Relaxed structures: C2/m NbAs2(001) on F-43m CdS(110)

6 cells of NbAs2(001) on 4 of CdS(110), with [010] along [1-1-1]; the film is strained by +2.2% and −0.6% in the plane and −0.5% along its normal. The learned potential PET-MAD placed the film on the substrate, for up to three pairs of terminations. DFT then relaxed up to 6 Å on each side of the interface, with the rest of the substrate held and the rest of the film rigid, and the same atoms of each slab alone.

The interface (48 As, 44 Cd, 24 Nb and 44 S atoms), relaxed in r2SCAN+rVV10:
160
Lattice="8.2902 5.862 0 -8.2902 5.862 0 0 0 48" pbc="T T F"
S -2.065 1.59 6.644
S 2.08 1.59 6.644
S -2.065 7.452 6.644
S 2.08 7.452 6.644
Cd 0.007 0.443 7.292
Cd -4.138 6.305 7.292
Cd 0.007 6.305 7.292
Cd 4.152 6.305 7.292
Cd -2.067 2.965 8.741
Cd 2.078 2.965 8.741
Cd -2.067 8.827 8.741
Cd 2.078 8.827 8.741
S -4.14 4.418 8.91
S 0.006 4.418 8.91
S 4.151 4.418 8.91
S 0.005 10.28 8.91
S -2.069 1.511 10.881
S 2.076 1.511 10.881
S -2.069 7.373 10.881
S 2.076 7.373 10.881
Cd 0.003 0.048 10.975
Cd -4.142 5.91 10.975
Cd 0.003 5.91 10.975
Cd 4.149 5.91 10.975
Cd -2.072 2.931 12.986
Cd 2.072 2.931 12.986
S -4.145 4.396 12.986
S 0 4.396 12.986
S 4.145 4.396 12.986
Cd -2.073 8.793 12.986
Cd 2.072 8.793 12.986
S 0 10.258 12.986
Cd 0 0 15.058
S -2.073 1.466 15.058
S 2.073 1.466 15.058
Cd -4.145 5.862 15.058
Cd 0 5.862 15.058
Cd 4.145 5.862 15.058
S -2.072 7.327 15.058
S 2.072 7.327 15.058
Cd -2.072 2.931 17.131
Cd 2.072 2.931 17.131
S -4.145 4.396 17.131
S 0 4.396 17.131
S 4.145 4.396 17.131
Cd -2.073 8.793 17.131
Cd 2.072 8.793 17.131
S 0 10.258 17.131
Cd 0 0 19.203
S -2.073 1.466 19.203
S 2.073 1.466 19.203
Cd -4.145 5.862 19.203
Cd 0 5.862 19.203
Cd 4.145 5.862 19.203
S -2.072 7.327 19.203
S 2.072 7.327 19.203
Cd -2.072 2.931 21.276
Cd 2.072 2.931 21.276
S -4.145 4.396 21.276
S 0 4.396 21.276
S 4.145 4.396 21.276
Cd -2.073 8.793 21.276
Cd 2.072 8.793 21.276
S 0 10.258 21.276
Cd -0.161 5.996 23.214
S 2.061 7.205 23.221
Cd -4.117 5.903 23.319
Cd 4.24 5.853 23.33
S -2.053 1.518 23.376
S 2.056 1.464 23.411
Cd 8.236 5.854 23.362
S -2.158 7.48 23.475
Cd 1.873 8.853 25.063
Cd 2.16 3.244 25.196
S -4.179 4.21 25.191
S -0.066 4.462 25.185
S -0.206 10.233 25.418
Cd -2.023 2.916 25.517
S 4.254 4.596 25.492
Cd -2.256 8.647 25.827
Cd -7.593 5.943 27.216
Cd -5.025 5.009 27.436
Cd 0.253 5.587 27.405
S 1.728 7.872 27.401
S -1.187 1.742 27.734
Cd 3.924 6.253 27.701
S -2.309 6.722 27.736
S 1.953 3.62 27.839
Nb 0.772 2.183 29.471
Nb 3.499 4.136 29.624
Nb -3.27 5.281 29.58
Nb 6.255 6.238 29.585
Nb -0.621 7.154 29.61
Nb 2.131 9.042 29.551
As -2.228 9.479 29.885
As -3.602 2.634 30.021
As -0.788 4.508 30.096
As 0.524 11.285 30.098
As 1.942 6.41 30.183
As -4.938 7.383 30.158
As -5.083 4.711 31.527
As -0.962 1.779 31.565
As 1.778 3.669 31.583
As 4.555 5.686 31.593
As -2.305 6.673 31.618
As 0.429 8.61 31.587
Nb -6.697 6.92 32.138
Nb 2.998 7.932 32.15
Nb -1.164 10.841 32.142
Nb -2.526 4.014 32.167
Nb 0.215 5.93 32.169
Nb -3.923 8.87 32.17
As 2.111 6.235 34.048
As -4.819 7.199 34.04
As 4.873 8.185 34.045
As -2.035 9.157 34.038
As 0.707 11.107 34.035
As -0.663 4.264 34.056
As 0.764 2.263 34.418
As 3.527 4.217 34.418
As -3.381 5.194 34.418
As 6.29 6.171 34.418
As -0.618 7.148 34.418
As 2.145 9.102 34.418
Nb -0.119 0.564 36.282
Nb 2.644 2.518 36.282
Nb -4.264 3.495 36.282
Nb 5.408 4.472 36.282
Nb -1.501 5.449 36.282
Nb 1.263 7.403 36.282
As -1.689 2.786 36.837
As 1.074 4.74 36.837
As -5.835 5.717 36.837
As 3.837 6.694 36.837
As -3.071 7.671 36.837
As -0.308 9.625 36.837
As 0.994 1.923 38.408
As 3.757 3.877 38.408
As -3.151 4.854 38.408
As 6.52 5.831 38.408
As -0.388 6.808 38.408
As 2.375 8.762 38.408
Nb -0.582 4.152 38.899
Nb 2.181 6.106 38.899
Nb -4.727 7.082 38.899
Nb 4.944 8.06 38.899
Nb -1.964 9.037 38.899
Nb 0.799 10.991 38.899
As -1.506 2.53 40.936
As 1.257 4.484 40.936
As -5.651 5.461 40.936
As 4.021 6.438 40.936
As -2.888 7.415 40.936
As -0.125 9.369 40.936
As -3.871 2.946 41.373
As -1.108 4.901 41.373
As -8.016 5.878 41.373
As 1.655 6.854 41.373
As -5.253 7.832 41.373
As -2.49 9.786 41.373

The strained slab of C2/m NbAs2(001) alone (48 As and 24 Nb atoms), relaxed in r2SCAN+rVV10:
72
Lattice="8.2902 5.862 0 -8.2902 5.862 0 0 0 25.6" pbc="T T F"
As 0.003 0.38 7.017
As 2.767 2.335 7.017
As -4.142 3.311 7.017
As 5.53 4.289 7.017
As -1.378 5.266 7.017
As 1.385 7.22 7.017
Nb 0.119 3.148 7.376
Nb 2.882 5.102 7.376
Nb -4.026 6.079 7.376
Nb 5.646 7.056 7.376
Nb -1.263 8.033 7.376
Nb 1.501 9.987 7.376
As -0.998 1.799 9.207
As 1.765 3.753 9.207
As -5.144 4.73 9.207
As 4.528 5.707 9.207
As -2.38 6.684 9.207
As 0.383 8.638 9.207
Nb -2.521 3.953 9.316
Nb 0.243 5.907 9.316
Nb -6.666 6.884 9.316
Nb 3.006 7.861 9.316
Nb -3.903 8.838 9.316
Nb -1.139 10.792 9.316
As -0.704 4.313 11.255
As 2.06 6.267 11.255
As -4.849 7.244 11.255
As 4.823 8.221 11.255
As -2.085 9.198 11.255
As 0.678 11.152 11.255
As 0.746 2.281 11.657
As 3.51 4.235 11.657
As -3.399 5.212 11.657
As 6.273 6.189 11.657
As -0.636 7.166 11.657
As 2.128 9.12 11.657
Nb -0.136 0.581 13.522
Nb 2.627 2.535 13.522
Nb -4.282 3.512 13.522
Nb 5.39 4.489 13.522
Nb -1.518 5.466 13.522
Nb 1.245 7.42 13.522
As -1.707 2.804 14.077
As 1.056 4.758 14.077
As -5.852 5.735 14.077
As 3.82 6.712 14.077
As -3.089 7.689 14.077
As -0.325 9.643 14.077
As 0.976 1.94 15.648
As 3.739 3.894 15.648
As -3.169 4.871 15.648
As 6.503 5.848 15.648
As -0.406 6.825 15.648
As 2.358 8.779 15.648
Nb -0.6 4.169 16.139
Nb 2.163 6.123 16.139
Nb -4.745 7.1 16.139
Nb 4.927 8.077 16.139
Nb -1.982 9.054 16.139
Nb 0.782 11.008 16.139
As -1.524 2.547 18.175
As 1.24 4.502 18.175
As -5.669 5.478 18.175
As 4.003 6.455 18.175
As -2.905 7.432 18.175
As -0.142 9.386 18.175
As -3.889 2.964 18.613
As -1.126 4.918 18.613
As -8.034 5.895 18.613
As 1.638 6.872 18.613
As -5.271 7.849 18.613
As -2.507 9.803 18.613

The interface (48 As, 44 Cd, 24 Nb and 44 S atoms), relaxed in r2SCAN+rVV10:
160
Lattice="8.2902 5.862 0 -8.2902 5.862 0 0 0 48" pbc="T T F"
S -2.065 1.59 6.574
S 2.08 1.59 6.574
S -2.065 7.452 6.574
S 2.08 7.452 6.574
Cd 0.007 0.443 7.223
Cd -4.138 6.305 7.223
Cd 0.007 6.305 7.223
Cd 4.152 6.305 7.223
Cd -2.067 2.965 8.671
Cd 2.078 2.965 8.671
Cd -2.067 8.827 8.671
Cd 2.078 8.827 8.671
S -4.14 4.418 8.84
S 0.006 4.418 8.84
S 4.151 4.418 8.84
S 0.005 10.28 8.84
S -2.069 1.511 10.811
S 2.076 1.511 10.811
S -2.069 7.373 10.811
S 2.076 7.373 10.811
Cd 0.003 0.048 10.905
Cd -4.142 5.91 10.905
Cd 0.003 5.91 10.905
Cd 4.149 5.91 10.905
Cd -2.072 2.931 12.916
Cd 2.072 2.931 12.916
S -4.145 4.396 12.916
S 0 4.396 12.916
S 4.145 4.396 12.916
Cd -2.073 8.793 12.916
Cd 2.072 8.793 12.916
S 0 10.258 12.916
Cd 0 0 14.988
S -2.073 1.466 14.988
S 2.073 1.466 14.988
Cd -4.145 5.862 14.988
Cd 0 5.862 14.988
Cd 4.145 5.862 14.988
S -2.072 7.327 14.988
S 2.072 7.327 14.988
Cd -2.072 2.931 17.061
Cd 2.072 2.931 17.061
S -4.145 4.396 17.061
S 0 4.396 17.061
S 4.145 4.396 17.061
Cd -2.073 8.793 17.061
Cd 2.072 8.793 17.061
S 0 10.258 17.061
Cd 0 0 19.133
S -2.073 1.466 19.133
S 2.073 1.466 19.133
Cd -4.145 5.862 19.133
Cd 0 5.862 19.133
Cd 4.145 5.862 19.133
S -2.072 7.327 19.133
S 2.072 7.327 19.133
Cd -2.072 2.931 21.206
Cd 2.072 2.931 21.206
S -4.145 4.396 21.206
S 0 4.396 21.206
S 4.145 4.396 21.206
Cd -2.073 8.793 21.206
Cd 2.072 8.793 21.206
S 0 10.258 21.206
Cd 0.044 5.868 23.231
Cd 8.164 5.902 23.243
Cd 4.188 5.956 23.221
S -6.255 7.234 23.179
Cd -4.14 5.849 23.298
S -2.042 7.276 23.251
S 2.079 7.371 23.305
S -2.099 1.615 23.414
S 4.24 4.141 24.995
Cd 2.039 2.901 25.166
S 0.015 4.4 25.262
Cd 2.061 8.966 25.299
Cd -1.935 8.659 25.352
S -0.043 10.379 25.361
S -4.16 4.53 25.471
Cd -2.108 3.044 25.626
S 2.6 7.029 26.991
Cd 4.608 5.365 27.102
S 1.99 1.599 27.331
Cd 0.352 5.915 27.278
Cd 8.132 5.969 27.545
S -2.168 1.625 27.74
S -1.48 7.719 27.715
Cd -4.972 5.103 27.858
As 2.776 3.309 28.642
As 1.093 9.655 28.687
As -3.136 6.666 28.864
As -0.616 4.333 29.099
As 5.937 4.756 29.327
As 3.071 7.026 29.285
Nb 5.54 7.212 30.471
Nb 1.442 4.461 30.583
Nb -1.272 6.336 30.638
Nb -3.994 8.421 30.632
Nb 2.773 9.305 30.616
Nb 0.036 11.159 30.625
As -0.14 2.085 31.122
As -2.91 4.098 31.137
As -5.652 6.096 31.187
As 4.046 5.122 31.317
As 1.217 7.07 31.315
As -1.463 8.982 31.306
As 2.483 2.946 32.627
As 6.606 5.884 32.643
As 3.893 7.834 32.63
As -0.272 4.878 32.68
As -3.036 6.833 32.653
As 1.104 9.799 32.677
Nb -1.851 2.659 33.226
Nb 0.91 0.703 33.26
Nb 5.061 3.629 33.308
Nb -4.619 4.618 33.254
Nb 2.284 5.599 33.309
Nb -0.479 7.538 33.356
As 0.027 2.401 35.149
As -2.736 4.355 35.149
As 4.172 5.332 35.149
As -5.5 6.309 35.149
As 1.409 7.286 35.149
As -1.355 9.24 35.149
As 1.428 4.348 35.516
As -1.335 6.303 35.516
As 5.573 7.279 35.516
As -4.099 8.257 35.516
As 2.81 9.233 35.516
As 0.047 11.188 35.516
Nb -0.828 1.167 37.371
Nb -3.591 3.121 37.371
Nb 3.317 4.098 37.371
Nb -6.354 5.075 37.371
Nb 0.554 6.052 37.371
Nb -2.209 8.006 37.371
As 1.746 1.872 37.95
As -1.017 3.826 37.95
As 5.891 4.803 37.95
As -3.78 5.78 37.95
As 3.128 6.757 37.95
As 0.365 8.711 37.95
As -2.481 1.76 39.519
As -5.245 3.714 39.519
As 1.664 4.691 39.519
As -8.008 5.668 39.519
As -1.099 6.645 39.519
As -3.863 8.599 39.519
Nb 0.093 2.469 40.028
Nb -2.67 4.423 40.028
Nb 4.239 5.399 40.028
Nb -5.433 6.377 40.028
Nb 1.475 7.354 40.028
Nb -1.288 9.307 40.028
As 2.314 2.672 41.462
As -0.449 4.626 41.462
As 6.459 5.603 41.462
As -3.212 6.58 41.462
As 3.696 7.557 41.462
As 0.933 9.511 41.462

The strained slab of C2/m NbAs2(001) alone (48 As and 24 Nb atoms), relaxed in r2SCAN+rVV10:
72
Lattice="8.2902 5.862 0 -8.2902 5.862 0 0 0 25.92" pbc="T T F"
As 1.444 9.831 6.528
As 6.569 5.963 6.705
As 2.359 7.648 6.839
As -2.26 7.985 6.975
As 1.919 2.075 7.178
As -0.957 4.081 7.188
Nb 0.096 11.351 8.397
Nb 5.642 7.372 8.499
Nb 1.347 4.279 8.574
Nb -1.324 6.246 8.579
Nb -4.219 8.323 8.576
Nb 2.834 9.416 8.636
As 3.959 5.104 9.027
As 1.212 6.931 9.05
As -2.908 4.142 9.08
As -5.654 6.137 9.145
As -1.439 9.152 9.092
As -0.165 2.161 9.181
As 6.628 5.902 10.497
As -3.032 6.882 10.574
As 3.873 7.864 10.591
As 1.1 9.838 10.588
As 2.446 2.998 10.662
As -0.233 4.912 10.668
Nb 5.038 3.671 11.115
Nb -0.471 7.596 11.136
Nb 0.883 0.727 11.19
Nb -1.857 2.683 11.2
Nb 2.316 5.635 11.184
Nb -4.612 4.669 11.265
As 0.027 2.447 13.055
As -2.737 4.401 13.055
As 4.172 5.378 13.055
As -5.5 6.355 13.055
As 1.408 7.332 13.055
As -1.355 9.286 13.055
As 1.428 4.395 13.422
As -1.335 6.349 13.422
As 5.573 7.326 13.422
As -4.099 8.303 13.422
As 2.81 9.28 13.422
As 0.046 11.234 13.422
Nb -0.828 1.214 15.277
Nb -3.591 3.167 15.277
Nb 3.317 4.144 15.277
Nb -6.355 5.122 15.277
Nb 0.554 6.098 15.277
Nb -2.209 8.053 15.277
As 1.746 1.918 15.856
As -1.017 3.873 15.856
As 5.891 4.849 15.856
As -3.781 5.827 15.856
As 3.128 6.803 15.856
As 0.364 8.758 15.856
As -2.481 1.807 17.425
As -5.245 3.761 17.425
As 1.664 4.738 17.425
As -8.008 5.715 17.425
As -1.1 6.692 17.425
As -3.863 8.646 17.425
Nb 0.093 2.515 17.934
Nb -2.67 4.469 17.934
Nb 4.238 5.446 17.934
Nb -5.434 6.423 17.934
Nb 1.475 7.4 17.934
Nb -1.288 9.354 17.934
As 2.314 2.719 19.368
As -0.449 4.673 19.368
As 6.459 5.65 19.368
As -3.213 6.627 19.368
As 3.696 7.604 19.368
As 0.932 9.558 19.368

The interface (48 As, 44 Cd, 24 Nb and 44 S atoms), relaxed in r2SCAN+rVV10:
160
Lattice="8.2902 5.862 0 -8.2902 5.862 0 0 0 48" pbc="T T F"
S -2.065 1.59 6.765
S 2.08 1.59 6.765
S -2.065 7.452 6.765
S 2.08 7.452 6.765
Cd 0.007 0.443 7.414
Cd -4.138 6.305 7.414
Cd 0.007 6.305 7.414
Cd 4.152 6.305 7.414
Cd -2.067 2.965 8.862
Cd 2.078 2.965 8.862
Cd -2.067 8.827 8.862
Cd 2.078 8.827 8.862
S -4.14 4.418 9.031
S 0.006 4.418 9.031
S 4.151 4.418 9.031
S 0.005 10.28 9.031
S -2.069 1.511 11.002
S 2.076 1.511 11.002
S -2.069 7.373 11.002
S 2.076 7.373 11.002
Cd 0.003 0.048 11.097
Cd -4.142 5.91 11.097
Cd 0.003 5.91 11.097
Cd 4.149 5.91 11.097
Cd -2.072 2.931 13.107
Cd 2.072 2.931 13.107
S -4.145 4.396 13.107
S 0 4.396 13.107
S 4.145 4.396 13.107
Cd -2.073 8.793 13.107
Cd 2.072 8.793 13.107
S 0 10.258 13.107
Cd 0 0 15.179
S -2.073 1.466 15.179
S 2.073 1.466 15.179
Cd -4.145 5.862 15.179
Cd 0 5.862 15.179
Cd 4.145 5.862 15.179
S -2.072 7.327 15.179
S 2.072 7.327 15.179
Cd -2.072 2.931 17.252
Cd 2.072 2.931 17.252
S -4.145 4.396 17.252
S 0 4.396 17.252
S 4.145 4.396 17.252
Cd -2.073 8.793 17.252
Cd 2.072 8.793 17.252
S 0 10.258 17.252
Cd 0 0 19.324
S -2.073 1.466 19.324
S 2.073 1.466 19.324
Cd -4.145 5.862 19.324
Cd 0 5.862 19.324
Cd 4.145 5.862 19.324
S -2.072 7.327 19.324
S 2.072 7.327 19.324
Cd -2.072 2.931 21.397
Cd 2.072 2.931 21.397
S -4.145 4.396 21.397
S 0 4.396 21.397
S 4.145 4.396 21.397
Cd -2.073 8.793 21.397
Cd 2.072 8.793 21.397
S 0 10.258 21.397
Cd -0.014 0.05 23.433
Cd -0.071 5.87 23.444
Cd 4.148 5.884 23.437
S 2.041 7.269 23.368
S -2.088 1.499 23.518
S 2.073 1.475 23.462
Cd -4.151 5.856 23.483
S -2.117 7.369 23.528
Cd 2.116 8.804 25.358
S -0.04 10.154 25.377
S -0.083 4.407 25.523
Cd -2.244 8.947 25.54
Cd 2.021 2.934 25.568
S -4.086 4.362 25.559
S 4.008 4.51 25.555
Cd -2.062 2.856 25.687
Cd -0.13 6.246 27.212
S 1.959 7.497 27.435
S -6.244 7.243 27.496
Cd 0.226 11.374 27.534
Cd -4.177 5.818 27.612
Cd 3.934 5.97 27.629
S 6.392 6.978 27.599
S -2.369 7.62 27.748
As 2.899 3.695 29.66
As -0.502 5.372 29.693
As 4.129 8.788 29.718
As 1.354 10.389 29.769
As -1.997 1.683 29.87
As -3.106 8.4 29.941
As -1.31 10.167 30.088
As 0.029 3.061 30.157
As -2.895 5.027 30.228
As 3.972 5.832 30.334
As 1.166 7.803 30.407
As -5.703 6.705 30.457
Nb 1.853 2.737 32.032
Nb 5.999 5.786 32.007
Nb 3.186 7.678 32.041
Nb -0.965 4.705 32.129
Nb -3.686 6.714 32.054
Nb 0.43 9.613 32.087
As 0.264 0.585 32.676
As -2.502 2.528 32.71
As 4.435 3.513 32.691
As -5.273 4.482 32.688
As 1.615 5.443 32.659
As -1.119 7.398 32.675
As 0.129 3.287 34.146
As 4.254 6.231 34.111
As -5.4 7.207 34.143
As 1.506 8.19 34.146
As -1.284 10.159 34.114
As -2.662 5.266 34.157
Nb -1.461 1.068 34.731
Nb -4.224 3.022 34.731
Nb 2.684 3.999 34.731
Nb -6.988 4.976 34.731
Nb -0.079 5.953 34.731
Nb -2.843 7.907 34.731
As 0.417 0.81 36.597
As -2.346 2.764 36.597
As 4.562 3.741 36.597
As -5.11 4.718 36.597
As 1.799 5.695 36.597
As -0.965 7.649 36.597
As 1.846 2.829 36.992
As -0.918 4.782 36.992
As 5.991 5.759 36.992
As -3.681 6.737 36.992
As 3.227 7.713 36.992
As 0.464 9.668 36.992
Nb 0.934 4.468 38.917
Nb -1.829 6.422 38.917
Nb 5.079 7.399 38.917
Nb -4.593 8.376 38.917
Nb 2.316 9.353 38.917
Nb -0.448 11.307 38.917
As -0.589 2.311 39.074
As -3.353 4.265 39.074
As 3.556 5.242 39.074
As -6.116 6.219 39.074
As 0.792 7.196 39.074
As -1.971 9.15 39.074
Nb 0.928 1.519 40.954
Nb -1.835 3.473 40.954
Nb 5.073 4.45 40.954
Nb -4.598 5.427 40.954
Nb 2.31 6.404 40.954
Nb -0.453 8.358 40.954
As 2.423 3.659 41.261
As -0.341 5.613 41.261
As 6.568 6.59 41.261
As -3.104 7.567 41.261
As 3.804 8.544 41.261
As 1.041 10.498 41.261

The strained slab of C2/m NbAs2(001) alone (48 As and 24 Nb atoms), relaxed in r2SCAN+rVV10:
72
Lattice="8.2902 5.862 0 -8.2902 5.862 0 0 0 25.6" pbc="T T F"
As 2.261 3.577 6.976
As -0.502 5.53 6.976
As 6.406 6.507 6.976
As -3.266 7.485 6.975
As 3.643 8.461 6.976
As 0.879 10.415 6.976
As -0.112 3.155 7.509
As -2.875 5.109 7.51
As 4.034 6.086 7.509
As -5.638 7.063 7.509
As 1.27 8.04 7.509
As -1.494 9.994 7.51
Nb 1.784 2.901 9.448
Nb -0.979 4.855 9.448
Nb 5.929 5.832 9.448
Nb -3.743 6.809 9.448
Nb 3.166 7.787 9.448
Nb 0.403 9.74 9.448
As 0.215 0.684 9.997
As -2.549 2.638 9.997
As 4.36 3.615 9.997
As -5.312 4.592 9.997
As 1.597 5.569 9.997
As -1.167 7.523 9.997
As 0.083 3.433 11.517
As -2.681 5.387 11.517
As 4.228 6.364 11.517
As -5.444 7.341 11.517
As 1.464 8.318 11.517
As -1.299 10.272 11.517
Nb -1.493 1.2 12.077
Nb -4.256 3.154 12.077
Nb 2.652 4.131 12.077
Nb -7.02 5.108 12.077
Nb -0.111 6.085 12.077
Nb -2.875 8.039 12.077
As 0.385 0.942 13.943
As -2.378 2.896 13.943
As 4.53 3.873 13.943
As -5.142 4.85 13.943
As 1.767 5.827 13.943
As -0.997 7.781 13.943
As 1.814 2.96 14.338
As -0.95 4.914 14.338
As 5.959 5.891 14.338
As -3.713 6.868 14.338
As 3.196 7.845 14.338
As 0.432 9.799 14.338
Nb 3.665 2.646 16.263
Nb 0.902 4.6 16.263
Nb 7.811 5.577 16.263
Nb -1.861 6.554 16.263
Nb 5.047 7.531 16.263
Nb 2.284 9.485 16.263
As -0.621 2.442 16.42
As -3.385 4.396 16.42
As 3.524 5.373 16.42
As -6.148 6.35 16.42
As 0.761 7.327 16.42
As -2.003 9.281 16.42
Nb 0.897 1.65 18.3
Nb -1.867 3.604 18.3
Nb 5.042 4.582 18.3
Nb -4.63 5.559 18.3
Nb 2.278 6.535 18.3
Nb -0.485 8.489 18.3
As 2.391 3.791 18.607
As -0.373 5.745 18.607
As 6.536 6.722 18.607
As -3.136 7.699 18.607
As 3.773 8.676 18.607
As 1.009 10.63 18.607
